Relaxed structures from a DFT study of a Si dangling bond (backed by two O and one Ge) near the interface of SiO2 on Ge(001)

They can include metastable forms and reference structures, such as a clean host or a free molecule. Learned potentials proposed many of the starting structures, and made any amorphous part.

A reaction's end (FGe96H4O71Si30, net moment 1 μB), relaxed in r2SCAN:
202
Lattice="11.3532 0 0 0 11.3532 0 -0.0758 -0.4005 28.642" pbc="T T T"
O 5.66 11.247 0.344
O 0.043 5.738 0.372
Ge 9.817 10.193 0.668
Ge 6.951 6.908 0.772
Ge 10.191 4.311 0.926
Ge 3.662 3.719 1.025
Ge 4.523 10.083 1.04
Ge 6.701 1.145 1.055
Ge 2.021 1.87 1.073
Ge 1.255 6.943 1.253
Ge 8.407 5.51 2.166
Ge 11.142 8.645 2.187
Ge 8.436 -0.029 2.308
Ge 0.076 2.728 2.302
Ge 5.671 8.373 2.3
Ge 2.864 -0.032 2.358
Ge 5.466 2.756 2.363
Ge 2.754 5.473 2.459
Ge 9.832 7.034 3.603
Ge 9.901 1.358 3.696
Ge 7.029 4.128 3.676
Ge 4.224 6.981 3.725
Ge 7.105 9.797 3.73
Ge 1.346 9.882 3.664
Ge 4.228 1.294 3.88
Ge 1.319 4.138 3.888
Ge 8.448 2.735 5.114
Ge 5.637 5.555 5.128
Ge 11.223 5.626 5.134
Ge 2.743 8.408 5.08
Ge 8.473 8.373 5.147
Ge 11.294 11.261 5.123
Ge 2.773 2.703 5.245
Ge 5.664 11.194 5.182
Ge 4.169 9.799 6.543
Ge 1.33 1.294 6.603
Ge 7.068 1.297 6.57
Ge 4.219 4.152 6.585
Ge 9.829 4.184 6.552
Ge 1.341 7.007 6.552
Ge 7.032 6.974 6.563
Ge 9.895 9.813 6.551
Ge 5.585 8.375 7.95
Ge 5.618 2.703 7.983
Ge 11.259 2.749 7.956
Ge 2.757 5.56 7.96
Ge 8.426 5.563 8
Ge 11.283 8.401 7.996
Ge 2.754 11.212 7.979
Ge 8.461 11.213 7.969
Ge 4.183 1.276 9.393
Ge 9.866 1.311 9.364
Ge 1.346 4.134 9.394
Ge 7.026 4.128 9.412
Ge 4.182 6.967 9.384
Ge 9.855 6.975 9.423
Ge 1.342 9.819 9.422
Ge 7.004 9.796 9.367
Ge 11.263 -0.081 10.8
Ge 2.751 2.681 10.807
Ge 8.445 2.684 10.796
Ge 5.586 5.539 10.806
Ge 11.278 5.535 10.818
Ge 2.779 8.389 10.795
Ge 8.4 8.395 10.811
Ge 5.588 11.191 10.8
Ge 7.026 1.248 12.196
Ge 4.19 4.091 12.213
Ge 9.875 4.072 12.223
Ge 1.366 6.982 12.195
Ge 6.98 6.974 12.243
Ge 9.801 9.88 12.187
Ge 1.333 1.287 12.271
Ge 4.173 9.792 12.255
Ge 11.278 8.489 13.499
Ge 5.626 2.64 13.605
Ge 2.78 5.524 13.595
Ge 8.42 5.497 13.561
Ge 2.724 -0.175 13.68
Ge 8.382 -0.126 13.707
Ge 11.264 2.673 13.72
Ge 5.547 8.368 13.709
Ge 9.901 6.981 14.798
Ge 4.162 1.264 15.04
Ge 7.056 4.056 15.005
Ge 1.315 4.204 15.066
Ge 4.113 6.944 15.118
Ge 1.321 9.748 15.118
Ge 6.955 9.78 15.149
Ge 9.822 1.26 15.173
Ge 0.35 6.172 16.198
Ge 3.021 2.996 16.301
Ge 5.46 5.29 16.338
Ge 8.682 8.449 16.264
Ge 8.77 3.055 16.438
Ge 2.205 7.84 16.361
Ge 5.515 -0.117 16.529
Ge 10.989 10.897 16.508
H 9.849 4.125 16.595
O 4.194 4.187 16.909
O 9.938 9.524 16.86
O 6.616 0.989 17.37
O 2.425 2.319 17.841
O 6.437 5.67 17.787
O 10.829 6.046 17.755
O 8.255 7.633 17.763
H 2.491 8.172 17.824
O 4.581 10.44 17.84
O 8.354 2.713 18.14
O 5.687 8.087 18.119
O 11.283 -0.01 18.212
Si 6.917 7.071 18.448
Si 7.02 1.936 18.619
O 1.249 4.503 18.725
Si 5.162 9.382 18.926
O 5.852 2.976 18.986
Si 2.196 3.265 19.125
Si 0.128 5.578 19.152
O 8.944 10.603 19.346
Si 10.549 10.737 19.527
O 3.542 3.922 19.702
O 6.409 9.984 19.735
O 0.809 6.859 19.879
O 11.058 9.245 19.881
O 7.249 1.101 19.978
O 4.051 8.889 19.973
Si 5.06 3.732 20.147
O 10.373 4.891 20.091
O 7.25 7.008 20.054
Si 7.622 10.906 20.212
O 1.567 2.414 20.349
O 5.583 5.207 20.466
O 10.861 0.36 20.781
Si 0.496 8.179 20.76
Si 6.87 5.866 21.146
O 9.543 2.609 21.206
Si 9.558 4.224 21.303
O 8.05 4.776 21.273
O 1.857 8.872 21.307
Si 3.398 8.395 21.353
O 3.377 6.769 21.472
O 5.13 2.966 21.577
O 7.854 10.643 21.785
Si 10.445 1.442 21.895
Si 1.606 2.907 21.894
O 1.666 4.555 21.85
O 11.06 7.672 22.091
Si 2.673 5.693 22.468
O 0.355 2.175 22.586
O 6.478 6.377 22.646
O 4.185 9.076 22.597
O 2.882 2.428 22.747
O 10.296 4.603 22.701
Si 4.254 3.267 22.906
O 9.671 0.67 23.091
Si 8.18 0.069 23.161
O 3.872 4.83 23.153
O 7.183 1.32 23.397
O 1.784 6.593 23.483
Si 0.374 7.412 23.549
O 4.88 0.14 23.561
Si 4.352 10.008 23.91
O 8.33 5.354 24.145
Si 5.806 1.279 24.232
O 5.087 2.719 24.159
Si 9.917 5.161 24.158
Si 7.056 6.32 24.166
O 0.623 8.855 24.22
O 10.703 6.538 24.432
O 7.956 10.377 24.372
O 7.528 7.807 24.55
O 2.906 10.201 24.591
O 5.481 9.383 24.906
Si 7.084 9.244 25.118
Si 1.623 9.522 25.28
O 10.241 4.15 25.391
O 6.129 5.723 25.379
O 6.114 1.011 25.809
O 8.332 2.435 26.08
O 2.201 8.344 26.237
O 0.801 10.608 26.168
Si 9.214 3.703 26.559
F 9.81 8.09 26.66
O 7.494 9.292 26.698
Si 6.899 2.057 26.765
O 6.031 3.443 26.847
Si 6.542 4.986 26.782
O 8.176 4.912 26.929
Si 8.637 8.6 27.606
Si 2.439 8.404 27.823
Si 0.798 10.894 27.765
O 10.054 3.338 27.897
O 1.665 0.879 28.042
H 0.215 5.214 28.083
O 5.946 5.768 28.078
O 7.255 1.486 28.219
H 3.934 3.702 28.236
O 3.942 8.831 28.199
O 2.044 6.951 28.408
O 10.724 -0.28 28.502
O 8.107 7.38 28.485
O 1.451 9.549 28.455

A reaction's end (FGe96H4O71Si30, net moment 1 μB), relaxed in r2SCAN:
202
Lattice="11.3532 0 0 0 11.3532 0 -0.0758 -0.4005 28.642" pbc="T T T"
O 0.061 5.696 0.386
O 5.669 11.227 0.382
Ge 9.845 10.095 0.64
Ge 6.965 6.885 0.777
Ge 10.292 4.374 0.889
Ge 4.528 10.053 1.04
Ge 6.723 1.121 1.065
Ge 2.023 1.841 1.103
Ge 3.667 3.688 1.055
Ge 1.218 6.81 1.222
Ge 8.454 5.489 2.153
Ge 11.195 8.581 2.174
Ge 0.078 2.737 2.303
Ge 5.677 8.343 2.305
Ge 8.464 11.276 2.29
Ge 5.485 2.732 2.374
Ge 2.88 11.294 2.377
Ge 2.752 5.441 2.479
Ge 9.842 7.026 3.598
Ge 9.912 1.338 3.674
Ge 7.049 4.125 3.661
Ge 4.226 6.951 3.725
Ge 1.354 9.849 3.661
Ge 7.107 9.784 3.726
Ge 4.242 1.275 3.889
Ge 1.332 4.107 3.906
Ge 8.475 2.733 5.104
Ge 5.666 5.55 5.128
Ge 11.236 5.621 5.13
Ge 2.769 8.402 5.089
Ge 8.491 8.37 5.141
Ge 11.316 11.258 5.113
Ge 5.683 11.184 5.189
Ge 2.791 2.689 5.258
Ge 9.849 4.179 6.549
Ge 1.357 6.997 6.548
Ge 9.911 9.812 6.54
Ge 1.347 1.281 6.607
Ge 7.09 1.295 6.561
Ge 4.242 4.145 6.58
Ge 7.055 6.973 6.559
Ge 4.19 9.79 6.552
Ge 5.651 2.709 7.984
Ge 11.286 2.752 7.955
Ge 2.79 5.566 7.961
Ge 8.452 5.567 7.997
Ge 5.616 8.377 7.955
Ge 11.311 8.41 7.991
Ge 2.779 11.211 7.985
Ge 8.491 11.223 7.968
Ge 4.209 1.281 9.389
Ge 9.891 1.32 9.364
Ge 1.373 4.139 9.389
Ge 7.053 4.137 9.413
Ge 4.209 6.974 9.387
Ge 9.88 6.982 9.414
Ge 1.365 9.823 9.425
Ge 7.033 9.803 9.365
Ge 5.622 -0.148 10.801
Ge 11.292 -0.068 10.803
Ge 2.786 2.696 10.808
Ge 8.476 2.697 10.798
Ge 5.617 5.55 10.81
Ge 11.314 5.554 10.816
Ge 2.808 8.401 10.798
Ge 8.436 8.411 10.813
Ge 7.056 1.263 12.198
Ge 4.22 4.106 12.216
Ge 9.906 4.089 12.217
Ge 1.395 7 12.2
Ge 7.012 6.987 12.24
Ge 9.831 9.896 12.193
Ge 1.361 1.301 12.268
Ge 4.203 9.806 12.253
Ge 11.307 8.509 13.507
Ge 5.658 2.657 13.608
Ge 2.811 5.544 13.595
Ge 8.457 5.516 13.563
Ge 2.755 -0.156 13.68
Ge 8.414 -0.106 13.711
Ge 11.298 2.699 13.72
Ge 5.582 8.387 13.709
Ge 9.928 7.001 14.805
Ge 4.189 1.284 15.04
Ge 7.087 4.074 15.004
Ge 1.347 4.228 15.068
Ge 4.143 6.962 15.116
Ge 1.349 9.772 15.123
Ge 9.849 1.286 15.172
Ge 6.984 9.799 15.153
Ge 0.377 6.191 16.203
Ge 3.05 3.019 16.303
Ge 5.494 5.312 16.338
Ge 8.706 8.467 16.274
Ge 8.792 3.074 16.448
Ge 2.235 7.861 16.365
Ge 5.531 -0.105 16.531
Ge 11.017 10.928 16.516
H 9.871 4.142 16.616
O 9.976 9.541 16.839
O 4.227 4.208 16.906
O 6.621 1.003 17.376
O 10.843 6.059 17.749
O 2.433 2.333 17.828
O 6.482 5.689 17.778
O 8.283 7.665 17.781
H 2.521 8.186 17.828
O 4.58 10.434 17.816
O 8.358 2.725 18.141
O 5.712 8.1 18.106
O 11.269 0.015 18.224
Si 6.942 7.091 18.454
Si 7.024 1.951 18.627
O 1.239 4.503 18.723
Si 5.154 9.381 18.915
O 5.856 2.99 18.992
Si 2.189 3.267 19.122
Si 0.118 5.578 19.157
O 8.92 10.597 19.328
Si 10.525 10.736 19.525
O 3.536 3.923 19.693
O 6.377 10.007 19.74
O 0.789 6.857 19.891
O 4.034 8.861 19.938
O 11.038 9.24 19.854
O 7.252 1.11 19.981
Si 5.053 3.751 20.147
O 10.352 4.887 20.078
O 7.254 7.024 20.061
Si 7.609 10.91 20.212
O 1.557 2.404 20.333
O 5.569 5.233 20.441
O 10.823 0.344 20.792
Si 0.472 8.188 20.757
Si 6.856 5.875 21.145
O 9.526 2.607 21.193
Si 9.538 4.222 21.296
O 8.03 4.774 21.255
Si 3.373 8.396 21.331
O 1.837 8.89 21.277
O 3.339 6.773 21.475
O 5.125 2.998 21.582
O 1.642 4.546 21.829
O 7.848 10.638 21.78
Si 10.416 1.44 21.899
Si 1.588 2.898 21.881
O 11.033 7.708 22.091
Si 2.633 5.691 22.465
O 0.339 2.166 22.573
O 6.452 6.371 22.645
O 4.16 9.102 22.556
O 2.871 2.425 22.726
O 10.27 4.594 22.696
Si 4.233 3.276 22.907
O 9.633 0.684 23.099
Si 8.149 0.062 23.166
O 3.834 4.835 23.154
O 7.133 1.298 23.389
O 1.724 6.576 23.473
O 4.816 0.145 23.583
Si 0.321 7.405 23.556
Si 4.308 9.998 23.896
O 8.283 5.313 24.129
Si 5.763 1.274 24.241
O 5.059 2.722 24.16
Si 9.875 5.139 24.159
Si 7.03 6.304 24.169
O 0.585 8.823 24.268
O 10.617 6.544 24.403
O 7.926 10.361 24.369
O 7.518 7.79 24.544
O 2.869 10.144 24.593
O 5.446 9.352 24.859
Si 7.041 9.225 25.103
Si 1.607 9.465 25.324
O 10.209 4.129 25.383
O 6.103 5.722 25.39
O 6.083 1.008 25.814
O 8.302 2.432 26.073
O 0.801 10.558 26.218
O 2.2 8.294 26.276
Si 9.201 3.689 26.572
O 7.389 9.269 26.696
Si 6.878 2.051 26.767
Si 6.527 4.977 26.788
O 6.009 3.436 26.853
O 8.159 4.909 26.924
F 10.784 6.949 27.255
Si 8.627 8.55 27.495
Si 0.82 10.844 27.814
O 9.983 3.283 27.922
H 10.944 6.206 27.854
Si 2.463 8.356 27.861
O 1.683 0.834 28.079
O 5.94 5.751 28.096
O 7.228 1.472 28.22
O 3.966 8.857 28.173
H 3.932 3.669 28.267
O 2.179 6.922 28.523
O 8.081 7.41 28.494
O 1.474 9.5 28.502
O 10.755 -0.328 28.571

A reaction's end (FGe96H4O71Si30, net moment 1 μB), relaxed in r2SCAN:
202
Lattice="11.3532 0 0 0 11.3532 0 -0.0758 -0.4005 28.642" pbc="T T T"
O 8.185 8.001 0.033
Ge 9.625 10.554 0.345
O 0.031 5.706 0.386
O 5.66 11.228 0.409
Ge 6.988 6.94 0.81
Ge 10.293 4.402 0.881
Ge 6.65 1.18 1.089
Ge 2.01 1.87 1.088
Ge 3.67 3.695 1.068
H 10.573 9.469 1.144
Ge 4.479 10.083 1.056
Ge 1.182 6.774 1.202
Ge 8.454 5.486 2.16
Ge 8.427 0.042 2.277
Ge 0.072 2.767 2.299
Ge 5.642 8.357 2.302
Ge 5.443 2.758 2.42
Ge 2.762 5.462 2.445
Ge 11.287 8.405 2.43
Ge 2.843 11.318 2.386
Ge 9.934 1.361 3.684
Ge 7.047 4.132 3.675
Ge 9.819 6.931 3.71
Ge 4.218 6.955 3.734
Ge 7.127 9.785 3.679
Ge 1.393 9.854 3.741
Ge 4.222 1.269 3.912
Ge 1.351 4.123 3.894
Ge 8.48 2.736 5.118
Ge 5.662 5.556 5.139
Ge 2.801 8.4 5.14
Ge 11.311 11.262 5.14
Ge 11.249 5.566 5.194
Ge 8.48 8.373 5.153
Ge 5.703 11.176 5.177
Ge 2.785 2.697 5.27
Ge 1.348 1.286 6.624
Ge 7.09 1.293 6.564
Ge 4.24 4.148 6.591
Ge 9.857 4.142 6.599
Ge 1.359 6.994 6.568
Ge 7.05 6.976 6.574
Ge 4.228 9.789 6.578
Ge 9.903 9.811 6.555
Ge 5.652 2.708 7.989
Ge 11.289 2.727 7.998
Ge 2.792 5.565 7.979
Ge 8.456 5.565 8.006
Ge 5.631 8.373 7.987
Ge 11.311 8.409 8.003
Ge 2.792 11.212 7.988
Ge 8.488 11.223 7.981
Ge 4.213 1.282 9.398
Ge 9.891 1.302 9.392
Ge 1.377 4.136 9.407
Ge 7.056 4.134 9.419
Ge 4.212 6.971 9.403
Ge 9.882 6.98 9.426
Ge 1.373 9.823 9.428
Ge 7.042 9.802 9.388
Ge 5.623 -0.147 10.811
Ge 11.299 -0.081 10.818
Ge 2.79 2.693 10.821
Ge 8.477 2.695 10.808
Ge 5.62 5.545 10.817
Ge 11.316 5.554 10.828
Ge 2.81 8.4 10.806
Ge 8.446 8.409 10.83
Ge 7.06 1.261 12.206
Ge 4.225 4.104 12.223
Ge 9.907 4.087 12.225
Ge 1.398 7.001 12.208
Ge 7.014 6.982 12.245
Ge 9.842 9.89 12.209
Ge 1.364 1.296 12.279
Ge 4.202 9.807 12.261
Ge -0.035 8.509 13.52
Ge 5.664 2.657 13.611
Ge 2.813 5.541 13.598
Ge 8.457 5.514 13.57
Ge 2.759 -0.156 13.694
Ge 8.42 -0.109 13.716
Ge 11.299 2.695 13.726
Ge 5.584 8.383 13.709
Ge 9.936 6.997 14.803
Ge 4.199 1.288 15.043
Ge 7.086 4.072 15.008
Ge 1.351 4.222 15.068
Ge 4.141 6.962 15.116
Ge 1.353 9.774 15.142
Ge 6.991 9.789 15.147
Ge 9.848 1.288 15.181
Ge 0.381 6.184 16.198
Ge 3.054 3.017 16.306
Ge 5.489 5.312 16.333
Ge 8.717 8.462 16.269
Ge 2.235 7.854 16.371
Ge 5.55 -0.106 16.515
Ge 8.79 3.077 16.456
Ge 11.014 10.934 16.528
H 9.868 4.144 16.623
O 9.969 9.549 16.843
O 4.217 4.218 16.915
O 6.659 0.977 17.369
O 10.838 6.048 17.738
O 2.431 2.322 17.826
O 6.489 5.696 17.761
O 8.313 7.648 17.775
H 2.527 8.166 17.834
O 4.592 10.442 17.796
O 8.35 2.735 18.149
O 5.754 8.124 18.08
O 11.239 0.024 18.24
Si 6.961 7.092 18.439
Si 7.024 1.938 18.621
O 1.255 4.509 18.697
Si 5.156 9.384 18.894
O 5.826 2.952 18.963
Si 2.178 3.259 19.115
Si 0.121 5.567 19.142
O 8.897 10.579 19.36
Si 10.505 10.725 19.538
O 3.523 3.894 19.712
O 11.023 9.225 19.839
O 6.34 10.013 19.774
O 0.786 6.848 19.877
O 3.999 8.83 19.856
O 7.246 1.111 19.984
O 7.262 7.017 20.048
Si 5.052 3.73 20.127
O 10.368 4.859 20.063
Si 7.584 10.91 20.235
O 1.513 2.419 20.324
O 5.58 5.216 20.377
Si 0.461 8.177 20.741
O 10.821 0.315 20.814
Si 6.858 5.846 21.105
O 9.534 2.586 21.19
O 8.037 4.752 21.218
Si 9.545 4.202 21.281
Si 3.367 8.396 21.272
O 1.828 8.883 21.253
O 3.345 6.776 21.443
O 5.152 3.01 21.576
O 1.63 4.559 21.831
O 7.817 10.658 21.807
Si 10.422 1.428 21.909
Si 1.578 2.91 21.873
O 11.025 7.689 22.074
Si 2.633 5.707 22.447
O 4.189 9.148 22.444
O 0.345 2.159 22.579
O 6.433 6.309 22.607
O 2.88 2.435 22.686
O 10.274 4.582 22.68
Si 4.237 3.291 22.886
O 9.634 0.684 23.114
O 3.833 4.848 23.131
Si 8.142 0.084 23.188
O 7.143 1.331 23.422
O 1.746 6.617 23.452
Si 0.323 7.414 23.541
O 4.831 0.169 23.569
Si 4.311 10.012 23.806
Si 9.892 5.127 24.147
O 8.302 5.318 24.106
Si 7.045 6.302 24.116
Si 5.758 1.303 24.25
O 5.047 2.747 24.153
O 0.544 8.852 24.23
O 10.66 6.517 24.403
O 7.529 7.81 24.392
O 7.907 10.387 24.396
O 2.857 10.132 24.468
O 5.423 9.324 24.765
Si 7.012 9.195 25.019
Si 1.584 9.537 25.242
O 10.212 4.114 25.372
O 6.136 5.772 25.372
O 6.048 1.064 25.833
O 8.279 2.466 26.091
O 0.843 10.722 26.071
O 2.121 8.399 26.26
Si 9.207 3.709 26.578
F 9.646 8.081 26.616
O 7.272 9.147 26.622
Si 6.85 2.107 26.783
Si 6.564 5.045 26.778
O 6.015 3.515 26.869
O 8.194 4.961 26.914
Si 8.497 8.662 27.542
Si 0.762 -0.333 27.662
O 9.962 3.279 27.932
Si 2.313 8.493 27.855
O 1.704 0.929 28.037
O 6.009 5.872 28.065
O 10.63 -0.006 28.218
O 7.173 1.514 28.238
O 3.818 8.975 28.19
H 3.982 3.648 28.284
O 1.284 9.649 28.414
O 2.01 7.058 28.493

A reaction's end (FGe96H3O71Si30), relaxed in r2SCAN:
201
Lattice="11.3532 0 0 0 11.3532 0 -0.0758 -0.4005 28.642" pbc="T T T"
O 11.342 5.688 0.368
O 5.66 11.202 0.379
Ge 9.818 10.137 0.685
Ge 6.933 6.859 0.795
Ge 10.271 4.373 0.881
Ge 3.635 3.694 1.046
Ge 4.505 10.043 1.045
Ge 6.692 1.121 1.054
Ge 1.995 1.844 1.099
Ge 1.133 6.791 1.148
Ge 8.431 5.465 2.156
Ge 11.169 8.577 2.161
Ge 0.051 2.74 2.3
Ge 5.652 8.333 2.311
Ge 8.431 11.298 2.304
Ge 5.452 2.734 2.363
Ge 2.702 5.467 2.436
Ge 2.856 11.295 2.37
Ge 9.813 7.022 3.587
Ge 1.33 9.843 3.649
Ge 9.9 1.34 3.679
Ge 7.022 4.115 3.66
Ge 4.19 6.94 3.713
Ge 7.089 9.775 3.723
Ge 4.221 1.272 3.882
Ge 1.318 4.114 3.887
Ge 8.453 2.727 5.103
Ge 5.636 5.543 5.119
Ge 11.22 5.621 5.116
Ge 2.745 8.396 5.08
Ge 8.474 8.364 5.139
Ge 11.298 11.25 5.11
Ge 2.772 2.694 5.246
Ge 5.666 11.182 5.182
Ge 9.833 4.177 6.537
Ge 1.337 6.993 6.542
Ge 7.032 6.966 6.55
Ge 4.171 9.786 6.54
Ge 9.894 9.806 6.538
Ge 1.332 1.281 6.596
Ge 7.073 1.289 6.561
Ge 4.223 4.139 6.578
Ge 11.27 2.749 7.946
Ge 5.597 8.373 7.947
Ge 5.635 2.705 7.981
Ge 2.773 5.563 7.956
Ge 8.434 5.562 7.987
Ge 11.296 8.405 7.988
Ge 2.765 11.21 7.976
Ge 8.477 11.218 7.966
Ge 4.196 1.276 9.384
Ge 9.879 1.316 9.359
Ge 1.359 4.134 9.383
Ge 7.041 4.132 9.408
Ge 4.195 6.97 9.382
Ge 9.865 6.975 9.407
Ge 1.353 9.82 9.418
Ge 7.017 9.797 9.358
Ge 5.611 -0.152 10.796
Ge 11.283 -0.071 10.797
Ge 2.774 2.692 10.802
Ge 8.465 2.695 10.794
Ge 5.606 5.547 10.805
Ge 11.302 5.548 10.811
Ge 2.796 8.398 10.793
Ge 8.424 8.405 10.805
Ge 7.048 1.259 12.194
Ge 4.21 4.1 12.211
Ge 9.898 4.084 12.215
Ge 1.385 6.994 12.194
Ge 7.003 6.981 12.236
Ge 4.193 9.802 12.248
Ge 9.822 9.889 12.185
Ge 1.354 1.297 12.264
Ge 11.297 8.501 13.502
Ge 5.65 2.652 13.605
Ge 2.803 5.539 13.592
Ge 8.45 5.513 13.561
Ge 2.75 -0.159 13.677
Ge 8.409 -0.11 13.706
Ge 11.293 2.695 13.717
Ge 5.575 8.383 13.703
Ge 9.922 6.995 14.808
Ge 4.186 1.277 15.042
Ge 7.082 4.068 14.998
Ge 1.341 4.223 15.068
Ge 4.139 6.957 15.112
Ge 1.344 9.764 15.114
Ge 6.979 9.796 15.145
Ge 9.848 1.278 15.17
Ge 0.374 6.188 16.206
Ge 3.048 3.015 16.302
Ge 5.494 5.309 16.335
Ge 8.7 8.467 16.27
Ge 8.793 3.071 16.438
Ge 2.232 7.858 16.361
Ge 5.536 -0.108 16.532
Ge 11.02 10.918 16.513
H 9.87 4.142 16.597
O 9.969 9.54 16.838
O 4.224 4.207 16.899
O 6.638 0.998 17.366
O 2.445 2.333 17.833
O 6.483 5.683 17.775
O 10.848 6.056 17.757
O 8.27 7.671 17.778
H 2.522 8.191 17.821
O 4.597 10.436 17.827
O 8.37 2.723 18.133
O 5.693 8.082 18.129
O -0.048 -0.007 18.218
Si 6.938 7.084 18.459
Si 7.038 1.945 18.619
O 1.256 4.506 18.721
Si 5.173 9.385 18.928
O 5.866 2.982 18.979
Si 2.21 3.273 19.124
Si 0.139 5.582 19.161
O 8.958 10.612 19.33
Si 10.562 10.737 19.531
O 3.557 3.935 19.686
O 6.425 9.995 19.72
O 0.82 6.864 19.882
O 11.061 9.241 19.881
O 7.268 1.107 19.974
O 4.061 8.905 19.979
Si 5.073 3.742 20.14
O 10.385 4.896 20.099
O 7.271 7.014 20.061
Si 7.64 10.91 20.207
O 1.585 2.414 20.342
O 5.601 5.216 20.45
O 10.868 0.357 20.786
Si 0.501 8.181 20.769
O 9.556 2.61 21.198
Si 6.883 5.868 21.152
Si 9.57 4.224 21.314
O 8.062 4.775 21.269
O 1.862 8.882 21.302
Si 3.402 8.401 21.358
O 3.38 6.774 21.464
O 5.138 2.975 21.567
O 1.675 4.555 21.838
O 7.875 10.638 21.776
Si 10.45 1.443 21.898
Si 1.615 2.908 21.89
O 11.066 7.671 22.097
Si 2.679 5.696 22.463
O 0.367 2.172 22.579
O 4.182 9.075 22.607
O 2.894 2.43 22.738
O 10.3 4.588 22.716
O 6.481 6.368 22.65
Si 4.263 3.271 22.901
O 9.669 0.677 23.092
O 3.881 4.835 23.141
Si 8.183 0.06 23.162
O 7.169 1.297 23.385
O 1.788 6.591 23.476
O 4.852 0.14 23.564
Si 0.373 7.399 23.56
Si 4.342 10.004 23.925
O 5.097 2.721 24.149
O 8.332 5.348 24.144
Si 5.795 1.27 24.228
Si 9.918 5.139 24.182
Si 7.057 6.309 24.176
O 0.621 8.841 24.235
O 10.706 6.519 24.435
O 7.964 10.363 24.368
O 7.52 7.799 24.555
O 2.9 10.178 24.617
O 5.484 9.389 24.909
Si 7.086 9.238 25.123
Si 1.618 9.494 25.308
O 10.224 4.121 25.406
O 6.126 5.71 25.384
O 6.095 0.999 25.803
O 8.3 2.431 26.063
O 0.792 10.574 26.2
O 2.191 8.313 26.258
Si 9.205 3.677 26.585
F 9.769 8.029 26.671
O 7.494 9.287 26.703
Si 6.881 2.045 26.761
Si 6.535 4.968 26.789
O 6.011 3.428 26.855
O 8.165 4.9 26.938
Si 8.618 8.572 27.618
Si 2.435 8.356 27.847
Si 0.796 10.852 27.799
O 9.949 3.226 27.941
O 1.661 0.838 28.074
O 5.931 5.746 28.087
O 7.222 1.452 28.21
O 3.939 8.824 28.192
H 3.914 3.648 28.253
O 2.091 6.914 28.452
O 8.053 7.4 28.535
O 1.447 9.505 28.484
O 10.729 -0.323 28.551
